Relaxed structures: In0.1875Ga0.8125As0.5625P0.4375/In0.125Al0.875As0.0625P0.9375 on GaAs(001)

Each layer is strained to the substrate's lattice, and an alloy is one quasirandom cell.

A superlattice of the two layers (Al22As15Ga20In6P33), relaxed in r2SCAN:
96
Lattice="7.9917 0 0 0 7.9917 0 0 0 33.057" pbc="T T T"
In 0.045 0.009 0.727
Ga 4.005 3.997 0.656
Ga 7.983 3.985 0.7
Ga 3.958 7.98 0.712
As 2.027 3.992 2.097
As 5.967 3.984 2.107
As 5.898 0.001 2.184
P 2.105 7.982 2.193
Ga 2.083 1.971 3.514
Ga 2.043 6.006 3.531
Ga 5.965 5.97 3.541
Ga 5.919 2.011 3.557
P 7.986 5.927 4.797
P 3.992 1.979 4.95
As 0.012 2.057 4.855
P 4.016 5.998 4.905
Ga 4.005 4.009 6.207
Ga 7.978 4.065 6.245
Ga 4.015 7.96 6.308
In 7.97 7.921 6.354
As 2.021 4.102 7.599
As 5.961 4.011 7.684
P 2.113 7.877 7.707
P 5.878 7.979 7.796
In 2.032 1.987 9.089
Ga 5.938 1.98 9.107
Ga 2.092 6.002 9.127
Ga 5.905 6.015 9.144
As 0.011 5.935 10.447
As 7.896 2.07 10.542
P 3.989 5.998 10.578
As 4.071 1.991 10.677
Ga 7.978 4.029 11.975
Ga 4.004 4.07 11.976
Ga 3.976 7.916 12.026
In 0.033 7.971 12.052
As 2.003 4.017 13.396
As 5.987 4.044 13.412
P 2.109 7.97 13.49
As 5.899 7.956 13.517
Ga 2.071 1.971 14.793
Ga 5.93 2.029 14.815
Ga 2.016 6.02 14.86
Ga 5.986 5.972 14.919
As 0.004 1.999 16.162
P 4 2.016 16.199
P 0.011 5.998 16.209
P 3.991 5.981 16.228
Al 4.038 0.007 17.512
Al 3.991 3.993 17.535
Al 7.949 7.963 17.547
Al 0.009 4.03 17.559
As 2.006 0.01 18.896
P 5.985 0.001 18.907
P 2.018 3.991 18.869
P 5.977 3.999 18.863
Al 5.978 2.022 20.223
Al 2.021 5.939 20.226
Al 5.969 5.974 20.219
Al 2.014 2.058 20.259
P 7.985 2.106 21.523
P 0.008 5.89 21.481
P 4.002 2.009 21.609
P 3.983 5.988 21.581
Al 0.012 4.017 22.929
Al 3.984 4.014 22.937
In 0.023 7.977 22.92
Al 3.976 7.978 22.93
P 5.995 4.1 24.213
P 1.998 3.999 24.305
P 5.897 7.894 24.298
P 2.097 0.004 24.39
Al 2.013 2.016 25.686
In 5.979 2.026 25.669
Al 2.013 5.98 25.68
Al 5.978 5.973 25.667
P 4.002 5.974 27.024
P 7.984 5.985 26.997
P 0.091 2.007 27.086
P 3.903 2.014 27.115
Al 7.966 7.974 28.348
Al 0.01 4.014 28.385
Al 3.986 4.014 28.393
Al 4.018 7.972 28.362
P 2.007 4.016 29.717
P 5.984 3.998 29.701
As 1.99 7.972 29.746
P 5.997 7.989 29.709
Al 5.979 2.006 31.042
Al 5.987 5.984 31.044
Al 2.01 2.056 31.07
Al 2.001 5.935 31.102
P 7.989 2.09 32.334
P 3.995 1.988 32.4
P 7.98 5.899 32.36
P 4.002 5.997 32.404
